Relaxed structures from a DFT study of SF4 adsorbed on bare Ir(111)

They can include metastable forms and reference structures, such as a clean host or a free molecule. Learned potentials proposed many of the starting structures, and made any amorphous part.

A slab (F4Ir64S), relaxed in r2SCAN+rVV10 with the first 32 atoms held:
69
Lattice="10.8437 0 0 -5.4218 9.3909 0 0 0 28" pbc="T T F"
Ir 0 1.565 5
Ir 2.711 1.565 5
Ir 5.422 1.565 5
Ir 8.133 1.565 5
Ir -1.355 3.913 5
Ir 1.355 3.913 5
Ir 4.066 3.913 5
Ir 6.777 3.913 5
Ir -2.711 6.261 5
Ir 0 6.261 5
Ir 2.711 6.261 5
Ir 5.422 6.261 5
Ir -4.066 8.608 5
Ir -1.355 8.608 5
Ir 1.355 8.608 5
Ir 4.066 8.608 5
Ir 1.355 0.783 7.213
Ir 4.066 0.783 7.213
Ir 6.777 0.783 7.213
Ir 9.488 0.783 7.213
Ir 0 3.13 7.213
Ir 2.711 3.13 7.213
Ir 5.422 3.13 7.213
Ir 8.133 3.13 7.213
Ir -1.355 5.478 7.213
Ir 1.355 5.478 7.213
Ir 4.066 5.478 7.213
Ir 6.777 5.478 7.213
Ir -2.711 7.826 7.213
Ir 0 7.826 7.213
Ir 2.711 7.826 7.213
Ir 5.422 7.826 7.213
Ir -1.35 2.345 9.388
Ir 1.363 2.348 9.387
Ir 6.784 2.346 9.389
Ir 4.071 2.353 9.396
Ir -2.706 4.691 9.388
Ir 0.009 4.693 9.386
Ir 2.714 4.705 9.407
Ir 5.421 4.696 9.392
Ir -1.346 7.039 9.389
Ir 1.369 7.031 9.407
Ir 4.055 7.03 9.416
Ir 6.777 7.039 9.388
Ir -5.418 9.383 9.386
Ir -2.705 9.387 9.382
Ir 0.012 9.383 9.395
Ir 2.717 9.382 9.392
Ir 0.006 1.563 11.56
Ir 2.714 1.559 11.559
Ir 5.426 1.562 11.561
Ir 8.14 1.568 11.562
Ir -1.355 3.907 11.562
Ir 1.341 3.891 11.552
Ir 4.086 3.887 11.556
Ir 6.787 3.909 11.563
Ir -2.706 6.258 11.558
Ir -0.025 6.252 11.555
Ir 5.458 6.259 11.557
Ir -4.058 8.609 11.56
Ir -1.356 8.608 11.561
Ir 1.35 8.631 11.556
Ir 4.084 8.63 11.555
Ir 2.724 6.262 11.773
S 2.708 6.249 13.956
F 3.525 4.806 14.172
F 1.889 7.687 14.181
F 1.643 5.641 14.935
F 3.769 6.848 14.943

A slab (F4Ir64S), relaxed in r2SCAN+rVV10 with the first 32 atoms held:
69
Lattice="10.8437 0 0 -5.4218 9.3909 0 0 0 28" pbc="T T F"
Ir 0 1.565 5
Ir 2.711 1.565 5
Ir 5.422 1.565 5
Ir 8.133 1.565 5
Ir -1.355 3.913 5
Ir 1.355 3.913 5
Ir 4.066 3.913 5
Ir 6.777 3.913 5
Ir -2.711 6.261 5
Ir 0 6.261 5
Ir 2.711 6.261 5
Ir 5.422 6.261 5
Ir -4.066 8.608 5
Ir -1.355 8.608 5
Ir 1.355 8.608 5
Ir 4.066 8.608 5
Ir 1.355 0.783 7.213
Ir 4.066 0.783 7.213
Ir 6.777 0.783 7.213
Ir 9.488 0.783 7.213
Ir 0 3.13 7.213
Ir 2.711 3.13 7.213
Ir 5.422 3.13 7.213
Ir 8.133 3.13 7.213
Ir -1.355 5.478 7.213
Ir 1.355 5.478 7.213
Ir 4.066 5.478 7.213
Ir 6.777 5.478 7.213
Ir -2.711 7.826 7.213
Ir 0 7.826 7.213
Ir 2.711 7.826 7.213
Ir 5.422 7.826 7.213
Ir -1.347 2.348 9.387
Ir 4.073 2.345 9.389
Ir 6.783 2.344 9.388
Ir 1.361 2.352 9.395
Ir -2.702 4.692 9.386
Ir 0.003 4.705 9.409
Ir 2.711 4.695 9.391
Ir 5.427 4.691 9.388
Ir -4.056 7.038 9.389
Ir -1.342 7.031 9.406
Ir 1.344 7.03 9.416
Ir 4.066 7.038 9.388
Ir -5.416 9.386 9.383
Ir -2.698 9.382 9.396
Ir 0.007 9.381 9.392
Ir 2.715 9.383 9.386
Ir 0.004 1.558 11.56
Ir 2.716 1.561 11.561
Ir 5.43 1.567 11.562
Ir 8.139 1.562 11.56
Ir -1.369 3.89 11.553
Ir 1.376 3.886 11.556
Ir 4.076 3.908 11.564
Ir 6.779 3.906 11.561
Ir -2.735 6.25 11.555
Ir 2.748 6.257 11.557
Ir 5.427 6.257 11.558
Ir -4.067 8.607 11.561
Ir -1.361 8.63 11.557
Ir 1.374 8.629 11.555
Ir 4.076 8.608 11.56
Ir 0.013 6.261 11.773
S -0.007 6.256 13.957
F 0.806 4.815 14.183
F -0.824 7.698 14.172
F -1.077 5.655 14.935
F 1.052 6.859 14.944

A slab (F4Ir64S), relaxed in r2SCAN+rVV10 with the first 32 atoms held:
69
Lattice="10.8437 0 0 -5.4218 9.3909 0 0 0 28" pbc="T T F"
Ir 0 1.565 5
Ir 2.711 1.565 5
Ir 5.422 1.565 5
Ir 8.133 1.565 5
Ir -1.355 3.913 5
Ir 1.355 3.913 5
Ir 4.066 3.913 5
Ir 6.777 3.913 5
Ir -2.711 6.261 5
Ir 0 6.261 5
Ir 2.711 6.261 5
Ir 5.422 6.261 5
Ir -4.066 8.608 5
Ir -1.355 8.608 5
Ir 1.355 8.608 5
Ir 4.066 8.608 5
Ir 1.355 0.783 7.213
Ir 4.066 0.783 7.213
Ir 6.777 0.783 7.213
Ir 9.488 0.783 7.213
Ir 0 3.13 7.213
Ir 2.711 3.13 7.213
Ir 5.422 3.13 7.213
Ir 8.133 3.13 7.213
Ir -1.355 5.478 7.213
Ir 1.355 5.478 7.213
Ir 4.066 5.478 7.213
Ir 6.777 5.478 7.213
Ir -2.711 7.826 7.213
Ir 0 7.826 7.213
Ir 2.711 7.826 7.213
Ir 5.422 7.826 7.213
Ir 5.428 0.005 9.382
Ir 8.135 0.005 9.385
Ir 1.364 2.343 9.387
Ir 9.487 2.347 9.387
Ir 4.078 2.365 9.42
Ir 6.782 2.368 9.419
Ir 0.002 4.691 9.385
Ir 2.733 4.687 9.414
Ir 5.427 4.686 9.431
Ir 8.121 4.684 9.414
Ir -4.059 7.032 9.382
Ir -1.352 7.034 9.38
Ir 1.363 7.038 9.378
Ir 4.075 7.037 9.384
Ir -5.415 9.389 9.384
Ir -2.705 9.389 9.382
Ir 2.7 1.541 11.556
Ir 5.421 1.512 11.552
Ir 8.161 1.527 11.561
Ir 0.009 1.557 11.564
Ir -1.309 3.905 11.553
Ir 1.34 3.906 11.55
Ir 4.037 3.902 11.614
Ir -2.695 6.291 11.555
Ir 0.006 6.261 11.558
Ir 2.703 6.284 11.553
Ir 5.415 6.313 11.551
Ir -4.06 8.61 11.562
Ir -1.353 8.6 11.556
Ir 1.356 8.599 11.559
Ir 4.071 8.61 11.554
Ir 6.796 3.905 11.834
F 4.03 3.921 13.587
S 6.822 3.919 13.859
F 8.19 3.926 14.637
F 6.238 2.777 14.749
F 6.233 5.066 14.74

A slab (F4Ir64S), relaxed in r2SCAN+rVV10 with the first 32 atoms held:
69
Lattice="10.8437 0 0 -5.4218 9.3909 0 0 0 28" pbc="T T F"
Ir 0 1.565 5
Ir 2.711 1.565 5
Ir 5.422 1.565 5
Ir 8.133 1.565 5
Ir -1.355 3.913 5
Ir 1.355 3.913 5
Ir 4.066 3.913 5
Ir 6.777 3.913 5
Ir -2.711 6.261 5
Ir 0 6.261 5
Ir 2.711 6.261 5
Ir 5.422 6.261 5
Ir -4.066 8.608 5
Ir -1.355 8.608 5
Ir 1.355 8.608 5
Ir 4.066 8.608 5
Ir 1.355 0.783 7.213
Ir 4.066 0.783 7.213
Ir 6.777 0.783 7.213
Ir 9.488 0.783 7.213
Ir 0 3.13 7.213
Ir 2.711 3.13 7.213
Ir 5.422 3.13 7.213
Ir 8.133 3.13 7.213
Ir -1.355 5.478 7.213
Ir 1.355 5.478 7.213
Ir 4.066 5.478 7.213
Ir 6.777 5.478 7.213
Ir -2.711 7.826 7.213
Ir 0 7.826 7.213
Ir 2.711 7.826 7.213
Ir 5.422 7.826 7.213
Ir 2.719 0.001 9.386
Ir 5.426 0.002 9.388
Ir -1.35 2.343 9.389
Ir 1.367 2.347 9.392
Ir 6.777 2.348 9.392
Ir 4.072 2.364 9.416
Ir 0.013 4.689 9.395
Ir 2.728 4.689 9.407
Ir 5.415 4.689 9.407
Ir 8.131 4.689 9.396
Ir -4.062 7.036 9.386
Ir -1.349 7.04 9.382
Ir 1.364 7.037 9.389
Ir 4.073 7.037 9.386
Ir -5.417 9.388 9.388
Ir 2.717 9.389 9.388
Ir 2.701 1.539 11.555
Ir 5.442 1.534 11.557
Ir 0.002 1.557 11.562
Ir 8.141 1.559 11.564
Ir -1.35 3.911 11.561
Ir 1.333 3.906 11.556
Ir 6.81 3.909 11.556
Ir -2.704 6.261 11.559
Ir 0 6.262 11.561
Ir 2.707 6.286 11.555
Ir 5.433 6.284 11.552
Ir -4.061 8.604 11.56
Ir -1.351 8.601 11.56
Ir 1.36 8.605 11.559
Ir 4.072 8.611 11.562
Ir 4.072 3.901 11.773
S 4.081 3.92 13.956
F 2.428 3.922 14.185
F 5.741 3.921 14.167
F 4.088 2.701 14.941
F 4.089 5.145 14.936

A slab (F4Ir64S), relaxed in rev-vdW-DF2 with the first 32 atoms held:
69
Lattice="10.9141 0 0 -5.4571 9.4519 0 0 0 28.182" pbc="T T F"
Ir 0 1.575 5.033
Ir 2.729 1.575 5.033
Ir 5.457 1.575 5.033
Ir 8.186 1.575 5.033
Ir -1.364 3.938 5.033
Ir 1.364 3.938 5.033
Ir 4.092 3.938 5.033
Ir 6.821 3.938 5.033
Ir -2.729 6.302 5.033
Ir 0 6.302 5.033
Ir 2.729 6.302 5.033
Ir 5.457 6.302 5.033
Ir -4.092 8.664 5.033
Ir -1.364 8.664 5.033
Ir 1.364 8.664 5.033
Ir 4.092 8.664 5.033
Ir 1.364 0.788 7.26
Ir 4.092 0.788 7.26
Ir 6.821 0.788 7.26
Ir 9.55 0.788 7.26
Ir 0 3.15 7.26
Ir 2.729 3.15 7.26
Ir 5.457 3.15 7.26
Ir 8.186 3.15 7.26
Ir -1.364 5.514 7.26
Ir 1.364 5.514 7.26
Ir 4.092 5.514 7.26
Ir 6.821 5.514 7.26
Ir -2.729 7.877 7.26
Ir 0 7.877 7.26
Ir 2.729 7.877 7.26
Ir 5.457 7.877 7.26
Ir -1.361 2.361 9.449
Ir 1.371 2.363 9.448
Ir -2.725 4.722 9.449
Ir 0.007 4.724 9.447
Ir -1.357 7.086 9.449
Ir 6.821 7.085 9.448
Ir -5.454 9.446 9.447
Ir -2.724 9.449 9.444
Ir 4.097 2.368 9.455
Ir 6.826 2.362 9.45
Ir 2.73 4.736 9.469
Ir 5.456 4.726 9.452
Ir 1.377 7.078 9.468
Ir 4.081 7.077 9.476
Ir 0.01 9.446 9.455
Ir 2.734 9.444 9.452
Ir 0.005 1.574 11.635
Ir 2.73 1.57 11.635
Ir 5.46 1.574 11.636
Ir 8.191 1.579 11.637
Ir -1.365 3.934 11.637
Ir 1.348 3.918 11.627
Ir 4.111 3.915 11.63
Ir 6.829 3.936 11.639
Ir -2.725 6.3 11.634
Ir -0.026 6.293 11.63
Ir 5.492 6.301 11.632
Ir -4.085 8.665 11.635
Ir -1.367 8.665 11.636
Ir 1.357 8.688 11.631
Ir 4.109 8.687 11.629
Ir 2.739 6.304 11.831
S 2.724 6.297 14.061
F 3.541 4.826 14.277
F 1.906 7.767 14.278
F 1.642 5.695 15.066
F 3.805 6.898 15.066

A slab (F4Ir64S), relaxed in vdW-DF2 with the first 32 atoms held:
69
Lattice="11.2731 0 0 -5.6365 9.7628 0 0 0 29.1088" pbc="T T F"
Ir 0 1.627 5.198
Ir 2.818 1.627 5.198
Ir 5.637 1.627 5.198
Ir 8.455 1.627 5.198
Ir -1.409 4.068 5.198
Ir 1.409 4.068 5.198
Ir 4.227 4.068 5.198
Ir 7.045 4.068 5.198
Ir -2.818 6.509 5.198
Ir 0 6.509 5.198
Ir 2.818 6.509 5.198
Ir 5.637 6.509 5.198
Ir -4.227 8.949 5.198
Ir -1.409 8.949 5.198
Ir 1.409 8.949 5.198
Ir 4.227 8.949 5.198
Ir 1.409 0.814 7.499
Ir 4.227 0.814 7.499
Ir 7.045 0.814 7.499
Ir 9.864 0.814 7.499
Ir 0 3.254 7.499
Ir 2.818 3.254 7.499
Ir 5.637 3.254 7.499
Ir 8.455 3.254 7.499
Ir -1.409 5.695 7.499
Ir 1.409 5.695 7.499
Ir 4.227 5.695 7.499
Ir 7.045 5.695 7.499
Ir -2.818 8.136 7.499
Ir 0 8.136 7.499
Ir 2.818 8.136 7.499
Ir 5.637 8.136 7.499
Ir -2.815 9.761 9.748
Ir -1.408 2.44 9.754
Ir 1.414 2.442 9.752
Ir 4.229 2.448 9.762
Ir 7.049 2.441 9.756
Ir -2.817 4.878 9.754
Ir 0.006 4.881 9.752
Ir 2.817 4.893 9.777
Ir 5.631 4.884 9.758
Ir -1.404 7.321 9.754
Ir 1.418 7.312 9.774
Ir 4.211 7.31 9.787
Ir 7.043 7.319 9.753
Ir 0.009 9.757 9.761
Ir 2.821 9.754 9.758
Ir 5.637 9.757 9.752
Ir 0.005 1.626 12.016
Ir 2.819 1.622 12.015
Ir 5.639 1.625 12.016
Ir 8.461 1.631 12.017
Ir 1.388 4.044 12.006
Ir 4.249 4.038 12.01
Ir -1.41 4.064 12.018
Ir 7.054 4.066 12.02
Ir -2.814 6.507 12.014
Ir -0.03 6.5 12.008
Ir 5.678 6.509 12.011
Ir -1.412 8.949 12.016
Ir -4.22 8.95 12.016
Ir 1.4 8.977 12.011
Ir 4.247 8.976 12.009
Ir 2.834 6.511 12.223
S 2.816 6.5 14.576
F 3.697 5.001 14.762
F 1.935 7.997 14.768
F 1.739 5.864 15.632
F 3.904 7.138 15.615

A slab (F4Ir64S), relaxed in rev-vdW-DF2 with the first 32 atoms held:
69
Lattice="10.9141 0 0 -5.4571 9.4519 0 0 0 28.182" pbc="T T F"
Ir 0 1.575 5.033
Ir 2.729 1.575 5.033
Ir 5.457 1.575 5.033
Ir 8.186 1.575 5.033
Ir -1.364 3.938 5.033
Ir 1.364 3.938 5.033
Ir 4.092 3.938 5.033
Ir 6.821 3.938 5.033
Ir -2.729 6.302 5.033
Ir 0 6.302 5.033
Ir 2.729 6.302 5.033
Ir 5.457 6.302 5.033
Ir -4.092 8.664 5.033
Ir -1.364 8.664 5.033
Ir 1.364 8.664 5.033
Ir 4.092 8.664 5.033
Ir 1.364 0.788 7.26
Ir 4.092 0.788 7.26
Ir 6.821 0.788 7.26
Ir 9.55 0.788 7.26
Ir 0 3.15 7.26
Ir 2.729 3.15 7.26
Ir 5.457 3.15 7.26
Ir 8.186 3.15 7.26
Ir -1.364 5.514 7.26
Ir 1.364 5.514 7.26
Ir 4.092 5.514 7.26
Ir 6.821 5.514 7.26
Ir -2.729 7.877 7.26
Ir 0 7.877 7.26
Ir 2.729 7.877 7.26
Ir 5.457 7.877 7.26
Ir -1.358 2.362 9.447
Ir 1.367 2.36 9.445
Ir 6.817 2.356 9.45
Ir -2.722 4.722 9.45
Ir 5.459 4.717 9.45
Ir -4.081 7.09 9.448
Ir 4.092 7.088 9.443
Ir -5.449 9.449 9.446
Ir 2.727 9.446 9.447
Ir 2.741 0.001 9.458
Ir 4.096 2.351 9.461
Ir 0.001 4.739 9.48
Ir 2.731 4.721 9.453
Ir -1.347 7.087 9.485
Ir 1.346 7.08 9.482
Ir -0.002 9.451 9.46
Ir 0.002 1.573 11.632
Ir 8.191 1.576 11.635
Ir -1.383 3.921 11.63
Ir 1.385 3.912 11.63
Ir 6.821 3.931 11.633
Ir 4.096 3.976 11.638
Ir -2.752 6.293 11.631
Ir 2.758 6.3 11.63
Ir 5.465 6.298 11.637
Ir -4.129 8.646 11.633
Ir 1.41 8.665 11.632
Ir 4.096 8.666 11.636
Ir 2.71 1.586 11.73
Ir 5.48 1.583 11.725
Ir 0.006 6.293 11.695
Ir -1.377 8.666 11.703
S 4.099 0.771 13.468
F 0.016 6.252 13.649
F 2.935 0.111 14.457
F 5.254 0.106 14.457
F 4.098 2.113 14.458

A slab (F4Ir64S), relaxed in vdW-DF2 with the first 32 atoms held:
69
Lattice="11.2731 0 0 -5.6365 9.7628 0 0 0 29.1088" pbc="T T F"
Ir 0 1.627 5.198
Ir 2.818 1.627 5.198
Ir 5.637 1.627 5.198
Ir 8.455 1.627 5.198
Ir -1.409 4.068 5.198
Ir 1.409 4.068 5.198
Ir 4.227 4.068 5.198
Ir 7.045 4.068 5.198
Ir -2.818 6.509 5.198
Ir 0 6.509 5.198
Ir 2.818 6.509 5.198
Ir 5.637 6.509 5.198
Ir -4.227 8.949 5.198
Ir -1.409 8.949 5.198
Ir 1.409 8.949 5.198
Ir 4.227 8.949 5.198
Ir 1.409 0.814 7.499
Ir 4.227 0.814 7.499
Ir 7.045 0.814 7.499
Ir 9.864 0.814 7.499
Ir 0 3.254 7.499
Ir 2.818 3.254 7.499
Ir 5.637 3.254 7.499
Ir 8.455 3.254 7.499
Ir -1.409 5.695 7.499
Ir 1.409 5.695 7.499
Ir 4.227 5.695 7.499
Ir 7.045 5.695 7.499
Ir -2.818 8.136 7.499
Ir 0 8.136 7.499
Ir 2.818 8.136 7.499
Ir 5.637 8.136 7.499
Ir 0.006 0 9.749
Ir 1.411 2.44 9.75
Ir 4.222 7.323 9.744
Ir 2.831 0.003 9.763
Ir 5.63 0.001 9.766
Ir -1.405 2.445 9.751
Ir 4.228 2.428 9.765
Ir 7.036 2.433 9.755
Ir -2.814 4.88 9.754
Ir -0.003 4.902 9.793
Ir 2.817 4.877 9.758
Ir 5.635 4.872 9.754
Ir -4.216 7.326 9.751
Ir -1.392 7.324 9.8
Ir 1.381 7.311 9.796
Ir 2.811 9.758 9.75
Ir 0.001 1.626 12.012
Ir 8.456 1.629 12.015
Ir -1.435 4.043 12.01
Ir 1.434 4.033 12.009
Ir 4.229 4.117 12.017
Ir 7.041 4.06 12.014
Ir -2.854 6.504 12.011
Ir 2.854 6.512 12.008
Ir 5.645 6.506 12.017
Ir -4.277 8.929 12.011
Ir 1.466 8.954 12.01
Ir 4.229 8.956 12.014
Ir 2.787 1.646 12.13
Ir 5.667 1.642 12.122
Ir 0.003 6.501 12.082
Ir -1.432 8.953 12.095
S 4.229 0.807 13.901
F 0.002 6.458 14.076
F 3.027 0.128 14.933
F 5.421 0.119 14.929
F 4.231 2.194 14.932
